Relaxed point defects in PtAlSi (Cmce)

Each is one defect in a periodic cell, named by the atoms that it adds and removes. Nearby atoms may have rearranged, and its site needn't be the most stable one. Unless it was free, the lattice is the bulk crystal's, which may come from another functional.

One interstitial H atom (Al12HPt12Si12), relaxed in r2SCAN with the lattice free:
37
Lattice="0 5.7735 -5.7694 5.7411 8.6545 -17.314 -5.7411 8.6545 -17.314" pbc="T T T"
Si 0.026 19.325 -33.813
Si 0.026 16.454 -32.606
Si 0.026 18.135 -30.925
Si 0.026 15.241 -29.733
Pt -1.325 17.277 -28.883
Pt 1.377 17.277 -28.883
Al -2.855 15.866 -27.434
Al 2.908 15.866 -27.434
Pt -1.327 14.398 -26.016
Pt 1.38 14.398 -26.016
Al -2.831 12.955 -24.547
Al 2.883 12.955 -24.547
Pt -4.369 14.407 -23.109
H 0.026 14.407 -23.109
Pt 4.422 14.407 -23.109
Si 0.026 13.274 -21.968
Al -2.862 12.979 -21.664
Al 2.914 12.979 -21.664
Si 0.026 10.658 -21.086
Pt -4.373 11.521 -20.224
Pt 4.426 11.521 -20.224
Si 0.026 12.383 -19.362
Al -2.862 10.062 -18.784
Al 2.914 10.062 -18.784
Si 0.026 9.767 -18.48
Pt -1.325 11.538 -17.335
Pt 1.377 11.538 -17.335
Al -2.831 10.086 -15.901
Al 2.883 10.086 -15.901
Pt -1.327 8.643 -14.432
Pt 1.38 8.643 -14.432
Al -2.855 7.175 -13.014
Al 2.908 7.175 -13.014
Si 0.026 7.8 -10.715
Si 0.026 4.906 -9.523
Si 0.026 6.587 -7.842
Si 0.026 3.716 -6.635
